Relaxed structures from a DFT study of these cases:
- the reaction Hf* + F* + Hacac(g) → Hf(acac)* + HF(g) at a top Hf atom (originally bonded to already come out onto the surface, 6.3 Å from its site, and has 6 F) on fluorinated monoclinic HfO2(-111), with 18.3 F per nm²
- the reaction Hf(acac)* + 3 F* → Hf vacancy + HfF3(acac)(g) at a top Hf atom (originally bonded to already come out onto the surface, 6.3 Å from its site, and has 6 F) on fluorinated monoclinic HfO2(-111), with 18.3 F per nm²
- the reaction Hf* + 4 F* → Hf vacancy + HfF4(g) at a top Hf atom (originally bonded to already come out onto the surface, 6.3 Å from its site, and has 6 F) on fluorinated monoclinic HfO2(-111), with 18.3 F per nm²
- the reaction Hf* + 4 F* + Hacac(g) → Hf vacancy + HfF3(acac)(g) + HF(g) at a top Hf atom (originally bonded to already come out onto the surface, 6.3 Å from its site, and has 6 F) on fluorinated monoclinic HfO2(-111), with 18.3 F per nm²
- the reaction Hf* + F* + Sn(acac)2(g) → Hf(acac)* + SnF(acac)(g) at a top Hf atom (originally bonded to already come out onto the surface, 6.3 Å from its site, and has 6 F) on fluorinated monoclinic HfO2(-111), with 18.3 F per nm²
- the reaction Hf* + 4 F* + Sn(acac)2(g) → Hf vacancy + HfF3(acac)(g) + SnF(acac)(g) at a top Hf atom (originally bonded to already come out onto the surface, 6.3 Å from its site, and has 6 F) on fluorinated monoclinic HfO2(-111), with 18.3 F per nm²
- a top Hf atom (originally bonded to already come out onto the surface, 6.3 Å from its site, and has 6 F) carrying 1 acac (the surface has 1 F fewer) on fluorinated monoclinic HfO2(-111), with 18.3 F per nm²

They can include metastable forms and reference structures, such as a clean host or a free molecule. Learned potentials proposed many of the starting structures, and made any amorphous part.

A slab (C5F47H7Hf36O50), relaxed in r2SCAN+rVV10 with the first 48 atoms held:
145
Lattice="11.8704 0 0 -4.9449 11.0328 0 0 0 30" pbc="T T F"
F 9.338 1.95 6.002
F 3.736 5.632 6
F -1.868 9.308 6
F 6.496 1.331 6.55
F 0.893 5.012 6.549
F 7.156 8.689 6.55
F 2.478 2.904 6.79
F 8.741 6.584 6.793
F 3.136 10.257 6.793
F -0.059 2.375 6.91
F 6.208 6.051 6.912
F 0.603 9.726 6.913
F 7.902 3.656 7.112
F 2.297 7.333 7.113
F -3.308 11.009 7.113
F 10.588 0.273 7.436
F 4.982 3.952 7.436
F -0.624 7.63 7.437
O 4.238 0.622 7.831
Hf 9.644 2.478 7.787
O -1.368 4.301 7.831
Hf 4.039 6.155 7.787
O 4.898 7.978 7.832
Hf -1.566 9.832 7.787
Hf 6.326 0.195 8.047
Hf 0.721 3.875 8.045
Hf 6.986 7.552 8.046
Hf 3.796 2.488 8.232
Hf -1.809 6.166 8.234
Hf 4.457 9.844 8.233
F 8.348 0.873 8.5
F 2.743 4.551 8.499
F -2.862 8.229 8.502
Hf 0.484 0.349 8.714
Hf 6.749 4.027 8.713
Hf 1.143 7.705 8.713
F 1.806 2.053 8.871
O 5.873 2.157 8.941
F 8.072 5.729 8.873
O 0.267 5.835 8.941
F 2.467 9.407 8.875
O 6.533 9.512 8.942
O -0.677 2.062 9.205
O 5.588 5.74 9.205
O -0.017 9.419 9.206
O 8.494 3.226 9.455
O 2.889 6.904 9.455
O -2.716 10.583 9.456
O 3.814 2.89 10.171
O -1.801 6.592 10.172
O 4.463 10.248 10.194
O 6.62 0.194 10.52
O 0.996 3.883 10.474
O 7.249 7.582 10.495
O 0.209 0.249 10.82
O 6.474 3.911 10.817
O 0.865 7.597 10.812
Hf 5.519 1.961 11.088
Hf -0.129 5.662 11.111
Hf 6.15 9.336 11.124
O -1.397 4.093 11.232
O 4.225 0.412 11.292
Hf -0.301 2.313 11.281
Hf 5.966 5.99 11.29
O 4.861 7.773 11.304
Hf 0.373 9.652 11.306
O 9.624 1.687 11.461
Hf 8.542 3.477 11.518
O 4.004 5.347 11.499
Hf 2.918 7.136 11.495
O -1.589 9.04 11.503
Hf -2.676 10.817 11.505
Hf 2.737 3.796 11.687
Hf -2.858 7.484 11.725
Hf 8.373 0.116 11.772
O 7.99 5.546 11.946
O 1.769 1.852 11.969
O 2.419 9.158 12.01
O 7.258 1.897 12.372
O 1.611 5.566 12.351
O -3.969 9.281 12.368
O 4.453 2.87 12.634
O -1.179 6.536 12.664
O 5.091 10.225 12.712
O -0.228 2.599 13.345
O 5.932 6.152 13.342
O 0.35 9.783 13.363
O 2.646 0.055 13.593
O 9.012 3.91 13.575
O 3.247 7.278 13.613
O 2.403 3.622 13.845
O 8.58 7.287 13.831
O 2.906 10.852 13.873
F 0.122 0.12 14.03
F 6.472 3.683 13.974
Hf 1.516 1.757 14.055
Hf 7.728 5.447 14.057
Hf 2.095 9.01 14.112
O 9.438 1.536 14.213
F 0.758 7.295 14.162
F 5.444 1.136 14.265
F 6.138 8.474 14.263
F -0.166 4.942 14.509
Hf 4.465 3.271 14.567
Hf 1.979 5.56 14.635
Hf 7.449 1.79 14.665
Hf -1.287 6.903 14.688
Hf -3.75 9.234 14.739
Hf 5.039 10.729 14.675
O -1.674 8.825 14.921
Hf 10.423 3.147 15.009
O 4.02 5.121 15.024
Hf 4.847 6.969 15.05
Hf -0.795 10.603 15.033
F 3.926 9.122 15.343
F 3.256 1.833 15.372
F 9.306 5.532 15.5
F 0.524 2.345 15.685
F 6.564 5.788 15.691
F 0.983 9.507 15.718
F 8.392 3.168 15.861
F 2.65 7.083 15.885
F -2.936 10.741 15.89
F 5.786 2.736 15.998
F 6.471 10.013 15.972
F 7.577 0.65 16.209
F 8.051 8.041 16.228
F 1.69 4.652 16.282
O 10.259 1.263 16.384
F -0.326 6.806 16.357
F 4.456 0.124 16.823
O -1.103 3.927 16.865
F 5.125 7.466 16.861
C 10.351 1.171 17.68
H 4.168 10.477 17.816
C -0.904 3.543 18.063
H 5.869 10.177 18.151
C 5.057 10.892 18.296
C 10.74 2.23 18.489
H 0.512 4.984 18.616
C -0.437 4.599 18.998
H -1.136 5.439 18.971
H 4.866 11 19.361
H 10.835 2.028 19.546
H -0.317 4.237 20.015

A slab (C5F47H7Hf36O50), relaxed in r2SCAN+rVV10 with the first 48 atoms held:
145
Lattice="11.8704 0 0 -4.9449 11.0328 0 0 0 30" pbc="T T F"
F 9.338 1.95 6.002
F 3.736 5.632 6
F -1.868 9.308 6
F 6.496 1.331 6.55
F 0.893 5.012 6.549
F 7.156 8.689 6.55
F 2.478 2.904 6.79
F 8.741 6.584 6.793
F 3.136 10.257 6.793
F -0.059 2.375 6.91
F 6.208 6.051 6.912
F 0.603 9.726 6.913
F 7.902 3.656 7.112
F 2.297 7.333 7.113
F -3.308 11.009 7.113
F 10.588 0.273 7.436
F 4.982 3.952 7.436
F -0.624 7.63 7.437
O 4.238 0.622 7.831
Hf 9.644 2.478 7.787
O -1.368 4.301 7.831
Hf 4.039 6.155 7.787
O 4.898 7.978 7.832
Hf -1.566 9.832 7.787
Hf 6.326 0.195 8.047
Hf 0.721 3.875 8.045
Hf 6.986 7.552 8.046
Hf 3.796 2.488 8.232
Hf -1.809 6.166 8.234
Hf 4.457 9.844 8.233
F 8.348 0.873 8.5
F 2.743 4.551 8.499
F -2.862 8.229 8.502
Hf 0.484 0.349 8.714
Hf 6.749 4.027 8.713
Hf 1.143 7.705 8.713
F 1.806 2.053 8.871
O 5.873 2.157 8.941
F 8.072 5.729 8.873
O 0.267 5.835 8.941
F 2.467 9.407 8.875
O 6.533 9.512 8.942
O -0.677 2.062 9.205
O 5.588 5.74 9.205
O -0.017 9.419 9.206
O 8.494 3.226 9.455
O 2.889 6.904 9.455
O -2.716 10.583 9.456
O 3.812 2.926 10.164
O -1.797 6.583 10.196
O 4.477 10.259 10.173
O 6.6 0.206 10.473
O 0.994 3.893 10.503
O 7.284 7.556 10.531
O 0.215 0.242 10.815
O 6.478 3.935 10.817
O 0.873 7.615 10.822
Hf 5.484 1.976 11.099
Hf -0.114 5.673 11.143
Hf 6.162 9.332 11.122
O 4.19 0.419 11.221
Hf -0.289 2.316 11.263
O -1.395 4.094 11.294
Hf 5.991 6.005 11.314
O 4.867 7.786 11.27
Hf 0.369 9.682 11.294
O 9.625 1.683 11.491
Hf 8.524 3.462 11.485
O 4.045 5.376 11.544
Hf 2.93 7.158 11.513
Hf -2.674 10.821 11.495
O -1.574 9.036 11.56
Hf 8.37 0.124 11.706
Hf 2.768 3.812 11.714
Hf -2.82 7.445 11.792
O 1.749 1.845 11.97
O 8.046 5.491 12.031
O 2.423 9.224 11.978
O 7.22 1.89 12.327
O 1.668 5.605 12.348
O -3.958 9.256 12.384
O 4.411 2.819 12.648
O -1.166 6.509 12.719
O 5.125 10.253 12.661
O -0.298 2.489 13.329
O 6.075 6.359 13.347
O 0.437 10.084 13.332
O 2.607 0.042 13.596
O 8.846 3.545 13.57
O 3.253 7.434 13.633
O 2.343 3.61 13.815
F 0.796 7.516 13.906
O 3.053 11.023 13.865
Hf 1.483 1.761 14.05
F 6.342 3.74 13.986
O -3.223 7.263 13.951
Hf 7.717 5.39 14.11
Hf 2.131 9.175 14.054
F 0.167 0.031 14.222
F 0.032 4.864 14.348
F 6.136 8.725 14.447
F 5.496 1.355 14.483
Hf 7.58 1.982 14.591
Hf 4.348 3.325 14.648
Hf -3.553 9.252 14.598
O 4.109 5.248 14.683
Hf 2.046 5.64 14.671
Hf 5.053 10.685 14.682
Hf -1.069 6.964 14.79
O -1.507 8.879 14.792
Hf -1.365 3.325 14.924
O 9.598 1.565 15.031
F -2.256 5.285 15.019
Hf 4.902 7.069 15.082
Hf -0.742 10.728 15.061
F 3.18 1.77 15.375
F 3.825 9.188 15.385
F 0.385 2.311 15.679
F 6.623 5.907 15.715
F 0.998 9.526 15.685
F 8.041 3.607 15.798
F -2.822 10.668 15.918
F 0.574 6.487 15.96
F 2.947 6.963 15.99
F 7.329 1.022 16.23
F 2.187 4.38 16.152
F 7.859 8.401 16.228
F 5.348 3.185 16.281
F 5.904 10.522 16.389
O -1.723 6.929 16.74
O -1.27 3.925 16.847
F 4.484 0.088 16.889
F 5.242 7.574 16.875
C 9.93 4.119 17.937
C -2.151 6.658 17.908
H 8.806 2.341 18.043
C -2.283 5.364 18.448
H -2.055 8.719 18.439
H 8.221 7.989 18.548
C 9.537 2.876 18.658
C -2.586 7.818 18.74
H 10.405 2.222 18.76
H 9.117 5.337 19.421
H 9.096 3.076 19.63
H -2.452 7.624 19.802

A slab (C5F47H7Hf36O50), relaxed in r2SCAN+rVV10 with the first 48 atoms held:
145
Lattice="11.8704 0 0 -4.9449 11.0328 0 0 0 30" pbc="T T F"
F 9.338 1.95 6.002
F 3.736 5.632 6
F -1.868 9.308 6
F 6.496 1.331 6.55
F 0.893 5.012 6.549
F 7.156 8.689 6.55
F 2.478 2.904 6.79
F 8.741 6.584 6.793
F 3.136 10.257 6.793
F -0.059 2.375 6.91
F 6.208 6.051 6.912
F 0.603 9.726 6.913
F 7.902 3.656 7.112
F 2.297 7.333 7.113
F -3.308 11.009 7.113
F 10.588 0.273 7.436
F 4.982 3.952 7.436
F -0.624 7.63 7.437
O 4.238 0.622 7.831
Hf 9.644 2.478 7.787
O -1.368 4.301 7.831
Hf 4.039 6.155 7.787
O 4.898 7.978 7.832
Hf -1.566 9.832 7.787
Hf 6.326 0.195 8.047
Hf 0.721 3.875 8.045
Hf 6.986 7.552 8.046
Hf 3.796 2.488 8.232
Hf -1.809 6.166 8.234
Hf 4.457 9.844 8.233
F 8.348 0.873 8.5
F 2.743 4.551 8.499
F -2.862 8.229 8.502
Hf 0.484 0.349 8.714
Hf 6.749 4.027 8.713
Hf 1.143 7.705 8.713
F 1.806 2.053 8.871
O 5.873 2.157 8.941
F 8.072 5.729 8.873
O 0.267 5.835 8.941
F 2.467 9.407 8.875
O 6.533 9.512 8.942
O -0.677 2.062 9.205
O 5.588 5.74 9.205
O -0.017 9.419 9.206
O 8.494 3.226 9.455
O 2.889 6.904 9.455
O -2.716 10.583 9.456
O 3.812 2.923 10.166
O -1.793 6.588 10.193
O 4.477 10.261 10.172
O 6.602 0.207 10.475
O 0.996 3.893 10.505
O 7.282 7.559 10.525
O 0.215 0.245 10.815
O 6.477 3.933 10.817
O 0.873 7.613 10.822
Hf 5.486 1.978 11.102
Hf -0.114 5.671 11.143
Hf 6.164 9.332 11.117
O 4.192 0.421 11.222
Hf -0.289 2.318 11.269
O -1.398 4.094 11.282
Hf 5.987 6.007 11.305
O 4.865 7.786 11.268
Hf 0.371 9.683 11.294
O 9.626 1.682 11.497
Hf 8.525 3.46 11.485
O 4.042 5.375 11.541
Hf 2.928 7.156 11.514
Hf -2.674 10.825 11.496
O -1.57 9.039 11.562
Hf 8.37 0.122 11.706
Hf 2.769 3.81 11.718
Hf -2.817 7.452 11.781
O 1.747 1.847 11.975
O 8.043 5.497 12.01
O 2.424 9.22 11.978
O 7.224 1.89 12.334
O 1.666 5.601 12.353
O -3.956 9.259 12.378
O 4.424 2.827 12.654
O -1.174 6.498 12.717
O 5.126 10.245 12.657
O -0.298 2.516 13.334
O 6.069 6.353 13.339
O 0.44 10.09 13.332
O 2.607 0.048 13.599
O 8.844 3.568 13.571
O 3.248 7.424 13.64
O 2.347 3.61 13.819
O -3.225 7.269 13.934
F 0.788 7.52 13.881
O 3.056 11.011 13.861
F 6.365 3.73 14.037
Hf 1.473 1.769 14.056
Hf 7.725 5.407 14.08
Hf 2.129 9.169 14.056
F 0.166 0.031 14.204
F 0.016 4.874 14.371
F 6.141 8.712 14.439
F 5.499 1.353 14.49
Hf 7.591 1.963 14.597
Hf -3.554 9.253 14.594
Hf 4.355 3.316 14.658
O 4.116 5.239 14.683
Hf 2.052 5.637 14.67
Hf 5.057 10.668 14.674
Hf -1.064 6.961 14.789
O -1.509 8.876 14.779
Hf -1.386 3.33 14.949
O 9.616 1.547 15
F -2.281 5.303 15.055
Hf 4.909 7.057 15.087
Hf -0.744 10.724 15.054
F 3.176 1.769 15.379
F 3.827 9.176 15.386
F 0.371 2.303 15.685
F 6.636 5.883 15.704
F 0.991 9.507 15.684
F 8.149 3.514 15.843
F 0.599 6.516 15.948
F -2.826 10.661 15.92
F 2.972 6.943 16.002
F 7.338 0.974 16.219
F 2.181 4.379 16.154
F 7.874 8.377 16.216
F 5.35 3.177 16.296
F 5.929 10.505 16.373
O -1.685 6.949 16.749
F 4.488 0.084 16.882
O -1.226 3.953 16.861
F 5.271 7.568 16.873
C -2.097 6.685 17.924
C 10.001 4.149 17.966
H 8.902 2.357 18.117
C -2.215 5.395 18.475
H -3.576 8.057 18.517
H -1.959 8.739 18.466
C 9.641 2.908 18.708
C -2.527 7.852 18.748
H 10.521 2.268 18.794
H 9.206 5.372 19.458
H 9.225 3.112 19.69
H -2.435 7.654 19.813

A slab (C5F47H7Hf36O50), relaxed in r2SCAN+rVV10 with the first 48 atoms held:
145
Lattice="11.8704 0 0 -4.9449 11.0328 0 0 0 30" pbc="T T F"
F 9.338 1.95 6.002
F 3.736 5.632 6
F -1.868 9.308 6
F 6.496 1.331 6.55
F 0.893 5.012 6.549
F 7.156 8.689 6.55
F 2.478 2.904 6.79
F 8.741 6.584 6.793
F 3.136 10.257 6.793
F -0.059 2.375 6.91
F 6.208 6.051 6.912
F 0.603 9.726 6.913
F 7.902 3.656 7.112
F 2.297 7.333 7.113
F -3.308 11.009 7.113
F 10.588 0.273 7.436
F 4.982 3.952 7.436
F -0.624 7.63 7.437
O 4.238 0.622 7.831
Hf 9.644 2.478 7.787
O -1.368 4.301 7.831
Hf 4.039 6.155 7.787
O 4.898 7.978 7.832
Hf -1.566 9.832 7.787
Hf 6.326 0.195 8.047
Hf 0.721 3.875 8.045
Hf 6.986 7.552 8.046
Hf 3.796 2.488 8.232
Hf -1.809 6.166 8.234
Hf 4.457 9.844 8.233
F 8.348 0.873 8.5
F 2.743 4.551 8.499
F -2.862 8.229 8.502
Hf 0.484 0.349 8.714
Hf 6.749 4.027 8.713
Hf 1.143 7.705 8.713
F 1.806 2.053 8.871
O 5.873 2.157 8.941
F 8.072 5.729 8.873
O 0.267 5.835 8.941
F 2.467 9.407 8.875
O 6.533 9.512 8.942
O -0.677 2.062 9.205
O 5.588 5.74 9.205
O -0.017 9.419 9.206
O 8.494 3.226 9.455
O 2.889 6.904 9.455
O -2.716 10.583 9.456
O 3.815 2.922 10.166
O -1.795 6.579 10.197
O 4.475 10.257 10.175
O 6.597 0.211 10.48
O 0.997 3.896 10.51
O 7.286 7.557 10.529
O 0.21 0.236 10.813
O 6.477 3.935 10.82
O 0.874 7.616 10.82
Hf 5.473 1.983 11.121
Hf -0.113 5.671 11.142
Hf 6.162 9.334 11.126
O 4.185 0.417 11.224
Hf -0.29 2.315 11.259
O -1.393 4.092 11.298
Hf 5.995 6.007 11.312
O 4.867 7.789 11.274
Hf 0.368 9.686 11.293
O 9.62 1.682 11.48
Hf 8.522 3.46 11.484
O 4.048 5.383 11.528
Hf 2.934 7.165 11.504
Hf -2.676 10.812 11.493
O -1.573 9.03 11.559
Hf 8.37 0.127 11.707
Hf 2.782 3.812 11.713
Hf -2.819 7.439 11.794
O 1.747 1.834 11.956
O 8.055 5.486 12.027
O 2.42 9.229 11.977
O 7.218 1.893 12.336
O 1.678 5.619 12.353
O -3.96 9.248 12.39
O 4.397 2.817 12.675
O -1.156 6.504 12.72
O 5.128 10.257 12.67
O -0.319 2.451 13.323
O 6.115 6.397 13.332
O 0.435 10.101 13.334
O 2.59 0.021 13.601
O 8.843 3.545 13.571
O 3.228 7.441 13.638
O 2.304 3.606 13.777
F 0.797 7.518 13.924
O 3.053 11.027 13.871
Hf 1.475 1.753 14.024
F 6.327 3.741 14.02
O -3.203 7.252 13.955
Hf 7.721 5.383 14.108
Hf 2.124 9.189 14.051
F 0.172 0.022 14.28
F 0.041 4.838 14.326
F 5.48 1.382 14.524
O 4.142 5.276 14.51
F 6.138 8.735 14.46
Hf 7.569 1.989 14.592
Hf 2.082 5.633 14.606
Hf -3.535 9.237 14.599
Hf 4.297 3.355 14.719
Hf 5.047 10.685 14.699
Hf -1.049 6.949 14.792
O -1.486 8.864 14.786
Hf -1.365 3.318 14.923
O 9.593 1.565 15.042
F -2.253 5.281 15.032
Hf 4.917 7.072 15.065
Hf -0.744 10.729 15.07
F 3.15 1.739 15.364
F 3.815 9.172 15.383
F 0.408 2.351 15.667
F 6.606 5.887 15.705
F 0.998 9.52 15.69
F 8.043 3.606 15.804
F 0.63 6.391 15.944
F -2.785 10.619 15.945
F 2.516 4.266 16.049
F 3.001 6.875 15.994
F 7.324 1.032 16.235
F 7.874 8.373 16.225
F 5.314 3.252 16.335
F 5.856 10.52 16.424
O -1.655 6.92 16.753
F 4.513 0.113 16.888
O -1.267 3.91 16.851
F 5.262 7.575 16.859
C 9.918 4.11 17.93
C -2.116 6.652 17.91
H 8.75 2.358 18.02
C -2.284 5.36 18.441
H -2.014 8.717 18.429
C 9.492 2.872 18.642
H 8.261 7.99 18.551
H 10.344 2.197 18.743
C -2.545 7.818 18.737
H 9.098 5.338 19.405
H 9.051 3.077 19.613
H -2.405 7.629 19.8

A slab (C5F47H7Hf36O50), relaxed in r2SCAN+rVV10 with the first 48 atoms held:
145
Lattice="11.8704 0 0 -4.9449 11.0328 0 0 0 30" pbc="T T F"
F 9.338 1.95 6.002
F 3.736 5.632 6
F -1.868 9.308 6
F 6.496 1.331 6.55
F 0.893 5.012 6.549
F 7.156 8.689 6.55
F 2.478 2.904 6.79
F 8.741 6.584 6.793
F 3.136 10.257 6.793
F -0.059 2.375 6.91
F 6.208 6.051 6.912
F 0.603 9.726 6.913
F 7.902 3.656 7.112
F 2.297 7.333 7.113
F -3.308 11.009 7.113
F 10.588 0.273 7.436
F 4.982 3.952 7.436
F -0.624 7.63 7.437
O 4.238 0.622 7.831
Hf 9.644 2.478 7.787
O -1.368 4.301 7.831
Hf 4.039 6.155 7.787
O 4.898 7.978 7.832
Hf -1.566 9.832 7.787
Hf 6.326 0.195 8.047
Hf 0.721 3.875 8.045
Hf 6.986 7.552 8.046
Hf 3.796 2.488 8.232
Hf -1.809 6.166 8.234
Hf 4.457 9.844 8.233
F 8.348 0.873 8.5
F 2.743 4.551 8.499
F -2.862 8.229 8.502
Hf 0.484 0.349 8.714
Hf 6.749 4.027 8.713
Hf 1.143 7.705 8.713
F 1.806 2.053 8.871
O 5.873 2.157 8.941
F 8.072 5.729 8.873
O 0.267 5.835 8.941
F 2.467 9.407 8.875
O 6.533 9.512 8.942
O -0.677 2.062 9.205
O 5.588 5.74 9.205
O -0.017 9.419 9.206
O 8.494 3.226 9.455
O 2.889 6.904 9.455
O -2.716 10.583 9.456
O 3.804 2.913 10.182
O -1.791 6.583 10.173
O 4.477 10.296 10.164
O 6.609 0.191 10.493
O 1.011 3.881 10.508
O 7.251 7.555 10.486
O 0.209 0.267 10.808
O 6.48 3.943 10.815
O 0.883 7.613 10.821
Hf 5.486 1.984 11.114
Hf -0.114 5.654 11.101
Hf 6.152 9.339 11.109
O 4.2 0.423 11.231
Hf -0.261 2.309 11.258
O -1.38 4.085 11.28
Hf 5.977 5.988 11.286
O 4.851 7.776 11.254
Hf 0.365 9.686 11.302
Hf 8.544 3.501 11.517
Hf 2.934 7.151 11.481
Hf -2.681 10.855 11.52
O 9.672 1.695 11.613
O 4.012 5.367 11.565
O -1.567 9.043 11.553
Hf 8.385 0.117 11.723
Hf -2.857 7.484 11.721
Hf 2.789 3.739 11.788
O 1.746 1.849 12.049
O 8.028 5.546 11.988
O 2.441 9.206 12.015
O 7.244 1.906 12.288
O -3.971 9.276 12.302
O 1.625 5.591 12.353
O 5.069 10.155 12.641
O 4.486 2.848 12.689
O -1.174 6.509 12.653
F -0.173 2.658 13.329
O 5.99 6.3 13.328
O 0.456 10.064 13.351
O 8.719 3.679 13.6
O -2.28 10.98 13.584
O 3.189 7.318 13.662
O -3.218 7.347 13.841
O 8.039 0.029 13.931
O 2.398 3.682 13.931
Hf 7.694 5.391 14.095
F 0.729 7.524 14.082
Hf 2.14 9.175 14.077
O 0.165 0.089 14.229
Hf 1.44 1.662 14.272
Hf 7.69 2.118 14.447
O 6.456 3.795 14.537
Hf 2.024 5.648 14.456
F 6.217 8.738 14.484
F 5.665 1.346 14.645
F 0.014 5.224 14.628
Hf -1.283 6.909 14.627
Hf -3.539 9.384 14.557
Hf 5.183 10.753 14.655
F 9.754 1.678 14.784
Hf 4.511 3.403 14.778
O -1.49 8.863 14.942
O 3.989 5.328 15.024
Hf 4.94 7.094 14.984
Hf -0.703 10.728 15.078
F 3.349 1.717 15.182
F 3.929 9.077 15.235
F 9.312 5.539 15.455
F 6.695 6.204 15.708
F 1.154 9.747 15.728
F 0.755 2.36 15.892
F -2.82 10.848 15.882
F 2.189 7.21 15.99
F 7.979 8.54 16.238
F 7.682 1.875 16.339
F 1.705 4.912 16.462
F -0.401 6.902 16.547
F 5.519 10.568 16.523
F 4.75 3.21 16.657
F 4.464 0.075 16.929
F 4.803 7.326 16.87
Hf 1.205 6.406 17.788
H 1.773 10.91 17.964
O 1.262 8.315 18.438
O 2.932 6.304 18.808
C 2.216 9.07 18.896
F 0.089 5.507 19.007
H 5.504 6.052 18.978
C 1.917 10.518 18.975
C 3.762 7.193 19.258
C 3.443 8.548 19.297
H 7.655 0.039 19.469
H 0.961 10.669 19.48
H 4.192 9.235 19.661
C 5.054 6.667 19.759
H 5.736 7.462 20.045
H 4.862 6.014 20.614

A slab (C5F47H7Hf36O50), relaxed in r2SCAN+rVV10 with the first 48 atoms held:
145
Lattice="11.8704 0 0 -4.9449 11.0328 0 0 0 30" pbc="T T F"
F 9.338 1.95 6.002
F 3.736 5.632 6
F -1.868 9.308 6
F 6.496 1.331 6.55
F 0.893 5.012 6.549
F 7.156 8.689 6.55
F 2.478 2.904 6.79
F 8.741 6.584 6.793
F 3.136 10.257 6.793
F -0.059 2.375 6.91
F 6.208 6.051 6.912
F 0.603 9.726 6.913
F 7.902 3.656 7.112
F 2.297 7.333 7.113
F -3.308 11.009 7.113
F 10.588 0.273 7.436
F 4.982 3.952 7.436
F -0.624 7.63 7.437
O 4.238 0.622 7.831
Hf 9.644 2.478 7.787
O -1.368 4.301 7.831
Hf 4.039 6.155 7.787
O 4.898 7.978 7.832
Hf -1.566 9.832 7.787
Hf 6.326 0.195 8.047
Hf 0.721 3.875 8.045
Hf 6.986 7.552 8.046
Hf 3.796 2.488 8.232
Hf -1.809 6.166 8.234
Hf 4.457 9.844 8.233
F 8.348 0.873 8.5
F 2.743 4.551 8.499
F -2.862 8.229 8.502
Hf 0.484 0.349 8.714
Hf 6.749 4.027 8.713
Hf 1.143 7.705 8.713
F 1.806 2.053 8.871
O 5.873 2.157 8.941
F 8.072 5.729 8.873
O 0.267 5.835 8.941
F 2.467 9.407 8.875
O 6.533 9.512 8.942
O -0.677 2.062 9.205
O 5.588 5.74 9.205
O -0.017 9.419 9.206
O 8.494 3.226 9.455
O 2.889 6.904 9.455
O -2.716 10.583 9.456
O 3.806 2.913 10.181
O -1.796 6.581 10.172
O 4.478 10.296 10.166
O 6.612 0.192 10.498
O 1.006 3.876 10.502
O 7.253 7.554 10.488
O 0.21 0.267 10.808
O 6.481 3.946 10.814
O 0.881 7.615 10.82
Hf 5.488 1.985 11.116
Hf -0.12 5.654 11.1
Hf 6.155 9.337 11.105
O 4.202 0.424 11.229
O 4.854 7.775 11.241
Hf -0.262 2.308 11.256
O -1.384 4.085 11.282
Hf 5.972 5.991 11.291
Hf 0.367 9.686 11.306
Hf 8.541 3.503 11.521
Hf 2.934 7.153 11.477
Hf -2.679 10.857 11.518
O 9.669 1.696 11.619
O 4.017 5.364 11.564
O -1.566 9.044 11.555
Hf 8.383 0.116 11.727
Hf -2.854 7.484 11.726
Hf 2.791 3.738 11.78
O 1.749 1.851 12.046
O 8.008 5.551 12.006
O 2.445 9.204 12.016
O 7.245 1.911 12.291
O 1.629 5.583 12.329
O -3.97 9.275 12.306
O -1.188 6.507 12.647
O 5.076 10.15 12.642
O 4.488 2.848 12.689
F -0.172 2.656 13.327
O 5.969 6.319 13.357
O 0.468 10.072 13.35
O 8.717 3.69 13.608
O 3.222 7.304 13.628
O -2.277 10.98 13.581
O -3.22 7.349 13.849
O 8.043 0.031 13.93
O 2.408 3.687 13.925
F 0.729 7.521 13.993
Hf 7.693 5.403 14.106
Hf 2.142 9.158 14.081
O 0.172 0.091 14.215
Hf 1.445 1.664 14.266
Hf 2.007 5.647 14.43
Hf 7.691 2.122 14.451
O 6.455 3.808 14.542
F 6.226 8.728 14.518
Hf -3.528 9.387 14.544
F 5.67 1.354 14.646
F 0.003 5.203 14.552
Hf -1.264 6.905 14.636
Hf 5.192 10.756 14.639
F 9.756 1.678 14.792
Hf 4.512 3.404 14.781
O -1.481 8.867 14.923
Hf 4.919 7.078 15.006
O 3.976 5.33 15.064
Hf -0.694 10.73 15.081
F 3.353 1.716 15.179
F 3.948 9.084 15.21
F 9.309 5.553 15.471
F 6.669 6.224 15.741
F 1.155 9.754 15.722
F 2.226 7.3 15.841
F 0.77 2.372 15.885
F -2.819 10.846 15.879
F 8.017 8.532 16.241
F 7.69 1.891 16.343
F 1.65 5.026 16.42
F -0.26 6.937 16.458
F 5.566 10.53 16.502
F 4.776 3.186 16.649
F 4.466 0.06 16.933
O 4.627 7.377 17.007
Hf 1.461 6.6 17.773
H 7.138 7.582 17.907
C 5.044 7.846 18.137
O 2.094 8.447 18.187
H 7.079 0.049 18.437
C 6.354 7.358 18.632
F 2.862 5.77 18.73
H 6.288 6.27 18.715
C 2.998 9.193 18.733
C 4.332 8.812 18.854
F 0.104 6.345 19.058
C 2.505 10.484 19.277
H 6.608 7.784 19.598
H 4.913 9.366 19.579
H 8.229 0.005 19.793
H 1.649 10.316 19.932
